Relaxed point defects in W4S8As3 (P-3)

Each is one defect in a periodic cell, named by the atoms that it adds and removes. Nearby atoms may have rearranged, and its site needn't be the most stable one. Unless it was free, the lattice is the bulk crystal's, which may come from another functional.

S in place of one As atom (As17S49W24, charge -1), relaxed in r2SCAN+rVV10:
90
Lattice="9.4753 5.4706 0 0 10.9411 0 0 0 17.6989" pbc="T T T"
S 3.157 3.623 1.562
S 1.573 6.353 1.561
S 4.734 6.363 1.561
S 7.894 6.358 1.568
S 3.155 9.094 1.558
S 6.319 9.092 1.563
S 9.471 9.091 1.569
S 1.571 11.834 1.565
S 4.731 11.827 1.559
S 7.889 11.829 1.562
S 6.314 14.566 1.562
S 9.472 14.565 1.56
W 1.576 4.531 3.131
W 4.735 4.539 3.127
W 3.149 7.273 3.126
W 6.314 7.271 3.131
W 9.47 7.27 3.14
W 1.578 10.008 3.126
W 4.735 10.002 3.125
W 7.893 10.008 3.134
W 3.154 12.74 3.129
W 6.307 12.743 3.127
W 9.47 12.741 3.126
W 7.893 15.474 3.132
S 3.165 3.623 4.693
S 1.573 6.353 4.695
S 4.727 6.367 4.689
S 7.889 6.353 4.705
S 0.007 9.093 4.689
S 3.156 9.095 4.698
S 6.317 9.094 4.701
S 9.473 9.095 4.706
S 1.578 11.828 4.706
S 4.731 11.82 4.689
S 7.887 11.839 4.693
S 6.312 14.565 4.7
As 2.098 3.698 8.082
As 5.329 5.633 8.112
As 2.101 7.529 8.11
As 8.443 11.012 8.098
As 5.241 12.827 8.058
As 8.536 14.745 8.101
As 8.553 7.389 8.281
As 5.216 9.343 8.278
As 7.378 12.917 9.336
As 4.242 3.766 9.369
As 1.123 5.61 9.363
As 7.406 5.554 9.511
As 4.205 7.416 9.485
As 7.393 9.237 9.527
S 2.169 11.143 9.482
As 0.859 8.916 9.691
As 1.014 2.33 9.806
As 4.61 11.237 9.796
S 1.566 4.502 12.961
S 4.727 4.511 12.964
S 3.133 7.24 12.969
S 6.302 7.24 12.96
S 9.45 7.231 12.969
S 1.564 9.975 12.974
S 4.72 9.965 12.967
S 7.886 9.984 12.968
S 3.141 12.709 12.955
S 6.297 12.711 12.962
S 9.459 12.712 12.967
S 7.888 15.438 12.969
W 3.148 3.593 14.527
W 1.56 6.325 14.536
W 4.721 6.33 14.532
W 7.878 6.324 14.536
W 3.141 9.061 14.54
W 6.307 9.063 14.531
W 9.462 9.062 14.53
W 1.565 11.8 14.534
W 4.722 11.796 14.527
W 7.882 11.803 14.535
W 6.302 14.533 14.533
W 9.463 14.529 14.541
S 1.567 4.499 16.097
S 4.722 4.507 16.098
S 3.14 7.237 16.103
S 6.3 7.242 16.099
S 9.458 7.24 16.099
S 1.565 9.979 16.106
S 4.726 9.975 16.098
S 7.884 9.977 16.099
S 3.146 12.712 16.095
S 6.297 12.71 16.098
S 9.459 12.708 16.107
S 7.88 15.444 16.104

S in place of one As atom (As41S113W56, charge +1), relaxed in r2SCAN+rVV10:
210
Lattice="15.7922 -5.4706 0 12.6337 10.9411 0 0 0 17.6989" pbc="T T T"
S 14.213 -4.563 1.573
S 6.32 -1.825 1.57
S 9.475 -1.825 1.57
S 12.638 -1.825 1.57
S 15.792 -1.828 1.574
S 18.953 -1.826 1.573
S 1.577 0.913 1.575
S 4.735 0.907 1.572
S 7.893 0.912 1.57
S 11.053 0.907 1.569
S 14.211 0.912 1.569
S 17.369 0.906 1.57
S 20.527 0.912 1.57
S 6.316 3.645 1.571
S 9.477 3.646 1.569
S 12.633 3.645 1.569
S 15.795 3.645 1.569
S 18.95 3.645 1.569
S 22.112 3.645 1.569
S 25.267 3.646 1.57
S 7.894 6.377 1.569
S 11.052 6.383 1.568
S 14.212 6.377 1.569
S 17.369 6.383 1.569
S 20.528 6.377 1.569
S 23.687 6.384 1.569
S 12.636 9.117 1.57
S 15.792 9.116 1.571
W 12.634 -3.648 3.135
W 15.79 -3.649 3.142
W 4.739 -0.917 3.137
W 7.899 -0.911 3.136
W 11.056 -0.917 3.135
W 14.216 -0.911 3.137
W 17.373 -0.917 3.138
W 20.532 -0.91 3.137
W 3.158 1.821 3.139
W 6.313 1.823 3.136
W 9.475 1.822 3.134
W 12.63 1.823 3.135
W 15.792 1.822 3.134
W 18.947 1.822 3.135
W 22.109 1.822 3.134
W 7.897 4.554 3.136
W 11.057 4.56 3.134
W 14.214 4.553 3.134
W 17.374 4.56 3.135
W 20.531 4.553 3.135
W 23.691 4.56 3.135
W 26.848 4.554 3.137
W 9.471 7.293 3.135
W 12.633 7.292 3.133
W 15.789 7.293 3.135
W 18.951 7.292 3.134
W 22.105 7.293 3.135
W 14.216 10.03 3.137
S 14.207 -4.568 4.702
S 6.325 -1.826 4.699
S 9.476 -1.825 4.705
S 12.641 -1.825 4.699
S 15.792 -1.824 4.708
S 18.958 -1.824 4.702
S 1.577 0.912 4.708
S 4.735 0.902 4.7
S 7.892 0.917 4.698
S 11.05 0.903 4.698
S 14.208 0.918 4.698
S 17.367 0.904 4.698
S 20.525 0.918 4.699
S 6.317 3.645 4.706
S 9.483 3.646 4.698
S 12.633 3.645 4.704
S 15.8 3.645 4.697
S 18.95 3.645 4.705
S 22.117 3.646 4.698
S 25.266 3.645 4.705
S 7.892 6.374 4.698
S 11.049 6.387 4.697
S 14.208 6.373 4.697
S 17.367 6.387 4.698
S 20.526 6.373 4.698
S 23.683 6.387 4.698
S 12.641 9.114 4.698
S 15.792 9.115 4.706
As 14.75 7.306 8.15
As 14.757 -3.661 8.172
As 11.581 -1.838 8.172
As 17.902 -1.85 8.184
As 8.432 -0.021 8.164
As 14.739 -0.009 8.17
As 21.065 -0.008 8.171
As 5.249 1.817 8.179
As 11.586 1.825 8.166
As 17.91 1.802 8.176
As 8.394 3.638 8.17
As 21.043 3.642 8.165
As 14.734 3.656 8.165
As 11.571 5.448 8.154
As 17.903 5.436 8.161
As 24.194 5.461 8.165
As 8.439 7.306 8.164
As 21.04 7.3 8.171
As 11.568 9.141 8.154
As 17.859 9.111 8.16
S 2.098 -0.009 8.347
As 7.34 -1.81 9.534
As 13.69 -1.825 9.54
As 4.179 -0.005 9.542
As 10.534 0.004 9.531
As 16.824 -0.009 9.544
As 7.372 1.792 9.539
As 13.685 1.832 9.531
As 20.011 1.818 9.537
As 4.214 3.649 9.549
As 10.504 3.633 9.528
As 16.831 3.628 9.532
As 23.145 3.639 9.529
As 7.376 5.485 9.532
As 13.661 5.492 9.526
As 19.993 5.473 9.532
As 26.292 5.483 9.534
As 10.554 7.287 9.525
As 16.846 7.269 9.526
As 23.149 7.295 9.534
As 13.675 9.123 9.519
As 16.854 -3.675 9.554
S 12.633 -3.646 12.995
S 15.785 -3.644 13.001
S 4.745 -0.917 13.001
S 7.902 -0.905 13.002
S 11.06 -0.919 13.003
S 14.217 -0.904 13.003
S 17.377 -0.918 13.005
S 20.534 -0.903 13.005
S 3.16 1.826 12.998
S 6.31 1.824 13.004
S 9.476 1.823 12.995
S 12.626 1.823 13.002
S 15.793 1.823 12.996
S 18.943 1.824 13.004
S 22.109 1.824 12.997
S 7.901 4.552 13.002
S 11.059 4.565 13
S 14.218 4.552 13
S 17.376 4.565 13.002
S 20.535 4.552 13.003
S 23.692 4.566 13.002
S 26.851 4.552 13.001
S 9.467 7.293 13
S 12.635 7.295 12.993
S 15.785 7.294 13.001
S 18.952 7.293 12.995
S 22.102 7.293 13.003
S 14.217 10.037 13.002
W 14.21 -4.562 14.563
W 6.322 -1.825 14.564
W 9.476 -1.824 14.567
W 12.638 -1.824 14.566
W 15.792 -1.822 14.568
W 18.955 -1.823 14.568
W 1.579 0.916 14.565
W 4.736 0.91 14.567
W 7.896 0.915 14.566
W 11.052 0.909 14.565
W 14.212 0.916 14.566
W 17.369 0.91 14.567
W 20.529 0.916 14.567
W 6.318 3.648 14.568
W 9.479 3.646 14.564
W 12.634 3.647 14.565
W 15.796 3.647 14.564
W 18.951 3.647 14.568
W 22.113 3.646 14.566
W 25.267 3.647 14.565
W 7.894 6.379 14.565
W 11.053 6.386 14.562
W 14.211 6.379 14.563
W 17.371 6.386 14.564
W 20.528 6.379 14.566
W 23.687 6.386 14.565
W 12.637 9.117 14.564
W 15.793 9.118 14.564
S 12.635 -3.647 16.13
S 15.789 -3.647 16.13
S 4.741 -0.915 16.13
S 7.899 -0.909 16.131
S 11.057 -0.914 16.132
S 14.214 -0.908 16.132
S 17.374 -0.913 16.134
S 20.533 -0.908 16.133
S 3.159 1.824 16.132
S 6.315 1.824 16.132
S 9.476 1.824 16.131
S 12.631 1.824 16.131
S 15.792 1.825 16.131
S 18.948 1.824 16.133
S 22.111 1.824 16.132
S 7.9 4.557 16.132
S 11.057 4.563 16.13
S 14.215 4.557 16.129
S 17.372 4.562 16.131
S 20.533 4.556 16.132
S 23.691 4.562 16.131
S 26.849 4.557 16.13
S 9.473 7.294 16.13
S 12.634 7.294 16.128
S 15.789 7.294 16.13
S 18.951 7.294 16.13
S 22.107 7.293 16.132
S 14.215 10.033 16.13
